Relaxed surfaces of Ac2AlGaO6 (Fm-3m)

Miller indices refer to the conventional cell with roughly a = 7.8 Å. A slab's termination, or an adsorbate's site, needn't be the most stable one. Unless it was free, the lattice is the bulk crystal's, which may come from another functional.

A (210) slab (12 Ac, 6 Al, 6 Ga and 36 O atoms), relaxed in PBEsol:
60
Lattice="7.7698 0 0 -3.8849 8.6869 0 0 0 26.2549" pbc="T T F"
O 4.897 3.935 7.673
Ac -2.102 6.105 8.039
O -0.192 1.814 8.189
O 4.056 7.716 8.75
O -0.24 7.947 8.844
O 2.047 3.35 8.931
Ga 0.174 3.405 8.915
Al 3.778 3.623 8.936
Ac 5.864 0.528 9.304
O -0.337 5.126 9.367
Ac 1.843 0.809 9.637
O 4.005 5.09 9.919
O 4.218 2.341 10.14
O 1.849 6.909 10.491
Ga 3.824 6.932 10.518
Al -0.027 6.982 10.454
O -1.917 6.903 10.635
O -0.04 2.834 10.749
O 7.666 0.123 11.218
Ac -1.905 4.354 11.482
Ac 1.905 4.436 11.466
O 0.02 8.592 11.503
O 1.94 1.728 12.107
Ga 3.922 1.724 12.133
O 0.043 5.956 12.141
Al -0.011 1.718 12.235
O 5.861 1.766 12.378
O 3.779 6.233 12.405
O 3.811 3.563 12.9
Ac -1.914 7.782 13.141
Ac 1.914 7.854 13.114
O 0.074 3.386 13.355
O 0.106 0.716 13.85
O -1.976 5.183 13.877
Al 3.896 5.232 14.02
O 3.842 0.994 14.114
Ga -0.037 5.225 14.122
O 1.945 5.222 14.148
Ac 1.98 2.514 14.789
Ac 5.79 2.596 14.773
O -0.02 7.044 14.751
O 3.988 6.826 15.037
O 3.924 4.116 15.506
O 5.801 0.047 15.62
Ga 0.061 0.017 15.737
O 2.036 0.04 15.764
Al 0.027 8.654 15.801
O -0.333 4.608 16.115
O -0.12 1.86 16.335
Ac 2.042 6.14 16.618
O 4.222 1.823 16.888
Ac -1.979 6.422 16.951
Al 0.107 3.327 17.319
Ga 3.711 3.544 17.34
O 1.838 3.6 17.324
O 0.24 7.69 17.411
O 3.714 7.92 17.505
O 4.077 5.136 18.066
Ac 5.987 0.845 18.216
O -1.012 3.014 18.582

A (110) slab (8 Ac, 4 Al, 4 Ga and 24 O atoms), relaxed in PBEsol:
40
Lattice="5.4941 0 0 0 7.7698 0 0 0 26.8366" pbc="T T F"
O 4.428 0 8.199
O 1.082 3.885 8.287
Ac 5.486 1.946 9.221
Ac 5.486 5.823 9.221
Ga 2.946 0 9.337
O 2.737 1.99 9.315
O 2.737 5.779 9.315
Al 2.513 3.885 9.393
O 4.212 3.885 10.343
O 1.232 0 10.395
O 4.001 0 10.945
O 1.544 3.885 10.935
Al 0.012 0 12.029
O 0 1.908 12.01
Ac 2.745 1.934 12.043
Ga 5.468 3.885 12.033
Ac 2.745 5.836 12.043
O 0 5.862 12.01
O 1.505 0 13.186
O 3.939 3.885 13.247
O 4.302 0 13.589
O 1.242 3.885 13.651
Ga 2.773 0 14.803
Ac 0.002 1.951 14.793
O 2.747 1.977 14.826
Al 2.735 3.885 14.807
Ac 0.002 5.819 14.793
O 2.747 5.793 14.826
O 1.203 0 15.901
O 4.241 3.885 15.892
O 1.515 3.885 16.441
O 4.029 0 16.494
Al 0.234 0 17.444
O 0.01 1.895 17.522
Ga 5.295 3.885 17.5
O 0.01 5.875 17.522
Ac 2.756 1.939 17.615
Ac 2.756 5.831 17.615
O 1.665 0 18.55
O 3.813 3.885 18.637

A (211) slab (14 Ac, 7 Al, 7 Ga and 42 O atoms), relaxed in PBEsol:
70
Lattice="5.4941 0 0 0 13.4576 0 0 0 26.93" pbc="T T F"
O 2.649 10.018 7.6
O 2.646 3.328 7.69
Ac 2.746 1.256 8.687
Ac 2.729 7.966 8.708
O 5.314 8.147 8.833
Ga 2.67 11.288 8.818
O 5.285 1.366 8.876
Al 2.675 4.526 8.9
O 1.339 5.566 9.407
O 4.014 5.56 9.41
O 4.052 12.328 9.498
O 1.304 12.366 9.466
Ga 5.423 6.746 10.136
Al 5.419 0.044 10.175
Ac 5.432 3.35 10.341
O 2.705 3.357 10.305
O 2.688 10.026 10.317
Ac 5.425 10.102 10.343
O 1.297 1.106 11.048
O 4.044 1.063 11.143
O 1.351 7.843 11.079
O 3.999 7.827 11.153
O 5.444 12.366 11.833
Ga 2.671 2.22 11.906
O 5.43 5.58 11.862
Ac 2.675 5.664 11.899
Al 2.668 8.955 11.881
Ac 2.671 12.385 11.884
O 1.31 10.071 12.627
O 4.025 10.071 12.648
O 1.269 3.374 12.688
O 4.079 3.367 12.704
O 2.627 7.883 13.434
Ac 5.414 7.851 13.447
O 2.627 1.089 13.496
Ac 5.414 1.121 13.483
Al 5.422 4.486 13.465
Ga 5.421 11.215 13.465
O 1.269 5.597 14.242
O 4.079 5.604 14.226
O 1.31 12.359 14.303
O 4.025 12.359 14.282
Al 2.668 0.017 15.049
Ac 2.675 3.308 15.031
Ga 2.671 6.752 15.024
Ac 2.671 10.044 15.046
O 5.43 3.391 15.067
O 5.444 10.063 15.097
O 3.999 1.145 15.777
O 4.044 7.909 15.787
O 1.351 1.129 15.851
O 1.297 7.865 15.882
O 2.705 5.614 16.625
Ac 5.432 5.622 16.589
Ac 5.425 12.328 16.587
O 2.688 12.404 16.613
Ga 5.423 2.225 16.794
Al 5.419 8.928 16.755
O 4.052 10.101 17.432
O 1.339 3.406 17.523
O 4.014 3.412 17.52
O 1.304 10.063 17.464
Al 2.675 4.446 18.03
O 5.314 0.825 18.097
O 5.285 7.606 18.054
Ga 2.67 11.141 18.112
Ac 2.729 1.006 18.222
Ac 2.746 7.716 18.243
O 2.646 5.644 19.24
O 2.649 12.412 19.33
